Relaxed crystal structures

Ba5Hg2C (I4/mmm), relaxed in r2SCAN:
{"group": "I4/mmm", "cell": {"a": 4.24, "c": 34.771}, "sites": [["C", "2a", 0, 0, 0], ["Ba", "2b", 0, 0, 0.5], ["Ba", "4e", 0, 0, 0.0832], ["Ba", "4e", 0, 0, 0.1951], ["Hg", "4e", 0, 0, 0.3603]]}

Th4CSe3 (R-3m), relaxed in r2SCAN:
{"group": "R-3m", "cell": {"a": 3.918, "c": 44.203}, "sites": [["C", "3a", 0, 0, 0], ["Se", "3b", 0, 0, 0.5], ["Th", "6c", 0, 0, 0.1227], ["Se", "6c", 0, 0, 0.2552], ["Th", "6c", 0, 0, 0.3648]]}

La4RuCI2 (P-3m1), relaxed in r2SCAN:
{"group": "P-3m1", "cell": {"a": 4.098, "c": 16.271}, "sites": [["C", "1a", 0, 0, 0], ["Ru", "1b", 0, 0, 0.5], ["La", "2d", "1/3", "2/3", 0.0849], ["La", "2d", "1/3", "2/3", 0.4056], ["I", "2d", "1/3", "2/3", 0.7628]]}

La4OsCI2 (P-3m1), relaxed in r2SCAN:
{"group": "P-3m1", "cell": {"a": 4.124, "c": 16.199}, "sites": [["C", "1a", 0, 0, 0], ["Os", "1b", 0, 0, 0.5], ["La", "2d", "1/3", "2/3", 0.0849], ["La", "2d", "1/3", "2/3", 0.4057], ["I", "2d", "1/3", "2/3", 0.7633]]}

La4PtCTe2 (R-3m), relaxed in r2SCAN:
{"group": "R-3m", "cell": {"a": 4.203, "c": 45.645}, "sites": [["C", "3a", 0, 0, 0], ["Pt", "3b", 0, 0, 0.5], ["La", "6c", 0, 0, 0.1291], ["Te", "6c", 0, 0, 0.2531], ["La", "6c", 0, 0, 0.3643]]}

La4PtCSe2 (R-3m), relaxed in r2SCAN:
{"group": "R-3m", "cell": {"a": 4.112, "c": 43.593}, "sites": [["C", "3a", 0, 0, 0], ["Pt", "3b", 0, 0, 0.5], ["La", "6c", 0, 0, 0.1261], ["Se", "6c", 0, 0, 0.2535], ["La", "6c", 0, 0, 0.3662]]}

Ac4OsCI2 (P-3m1), relaxed in r2SCAN:
{"group": "P-3m1", "cell": {"a": 4.264, "c": 17.005}, "sites": [["C", "1a", 0, 0, 0], ["Os", "1b", 0, 0, 0.5], ["Ac", "2d", "1/3", "2/3", 0.0858], ["Ac", "2d", "1/3", "2/3", 0.4068], ["I", "2d", "1/3", "2/3", 0.7651]]}

Ac5HgCI (I4mm), relaxed in r2SCAN:
{"group": "I4mm", "cell": {"a": 4.099, "c": 34.248}, "sites": [["C", "2a", 0, 0, 0], ["Ac", "2a", 0, 0, 0.4982], ["Ac", "2a", 0, 0, 0.0735], ["I", "2a", 0, 0, 0.6559], ["Ac", "2a", 0, 0, 0.2241], ["Ac", "2a", 0, 0, 0.81], ["Hg", "2a", 0, 0, 0.367], ["Ac", "2a", 0, 0, 0.9223]]}

Ac4IrCSeI (P3m1), relaxed in r2SCAN:
{"group": "P3m1", "cell": {"a": 4.269, "c": 16.08}, "sites": [["C", "1a", 0, 0, 0], ["Ac", "1b", "1/3", "2/3", 0.1036], ["Se", "1c", "2/3", "1/3", 0.2285], ["Ac", "1a", 0, 0, 0.3664], ["Ir", "1b", "1/3", "2/3", 0.4736], ["Ac", "1c", "2/3", "1/3", 0.5723], ["I", "1b", "1/3", "2/3", 0.7555], ["Ac", "1c", "2/3", "1/3", 0.9176]]}

Th4OsCSb2 (P-3m1), relaxed in r2SCAN:
{"group": "P-3m1", "cell": {"a": 4.132, "c": 14.715}, "sites": [["C", "1a", 0, 0, 0], ["Os", "1b", 0, 0, 0.5], ["Th", "2d", "1/3", "2/3", 0.0945], ["Th", "2d", "1/3", "2/3", 0.3931], ["Sb", "2d", "1/3", "2/3", 0.7596]]}

Ac4IrCTeI (P3m1), relaxed in r2SCAN:
{"group": "P3m1", "cell": {"a": 4.312, "c": 16.441}, "sites": [["C", "1a", 0, 0, 0], ["Ac", "1b", "1/3", "2/3", 0.1009], ["Te", "1c", "2/3", "1/3", 0.238], ["Ac", "1a", 0, 0, 0.3849], ["Ir", "1b", "1/3", "2/3", 0.4887], ["Ac", "1c", "2/3", "1/3", 0.5837], ["I", "1b", "1/3", "2/3", 0.7635], ["Ac", "1c", "2/3", "1/3", 0.9203]]}

Ac4IrCSeI (C2/m), relaxed in r2SCAN:
{"group": "C2/m", "cell": {"a": 7.557, "b": 4.301, "c": 32.641, "beta": 97.56}, "sites": [["C", "4i", 0.0794, 0, 0.0108], ["Ac", "4i", 0.4041, 0, 0.0513], ["Se", "4i", 0.7825, 0, 0.1128], ["Ac", "4i", 0.1536, 0, 0.1813], ["Ir", "4i", 0.517, 0, 0.2342], ["Ac", "4i", 0.8769, 0, 0.2819], ["I", "4i", 0.259, 0, 0.3707], ["Ac", "4i", 0.6356, 0, 0.4505]]}

Ac4IrCSeI (Pm), relaxed in r2SCAN:
{"group": "Pm", "cell": {"a": 7.643, "b": 4.296, "c": 16.14, "beta": 97.59}, "sites": [["C", "1a", 0.08, 0, 0.0216], ["C", "1a", 0.9111, 0, 0.9788], ["Ac", "1a", 0.3766, 0, 0.1116], ["Ac", "1b", 0.8932, 0.5, 0.0991], ["Se", "1a", 0.7585, 0, 0.2251], ["Se", "1b", 0.2504, 0.5, 0.2279], ["Ac", "1a", 0.1236, 0, 0.3664], ["Ac", "1b", 0.6269, 0.5, 0.3654], ["Ir", "1a", 0.4879, 0, 0.4716], ["Ir", "1b", 0.9879, 0.5, 0.4723], ["Ac", "1a", 0.8467, 0, 0.5673], ["Ac", "1b", 0.3476, 0.5, 0.5671], ["I", "1a", 0.2185, 0, 0.7529], ["I", "1b", 0.7335, 0.5, 0.747], ["Ac", "1a", 0.613, 0, 0.8984], ["Ac", "1b", 0.0948, 0.5, 0.9117]]}
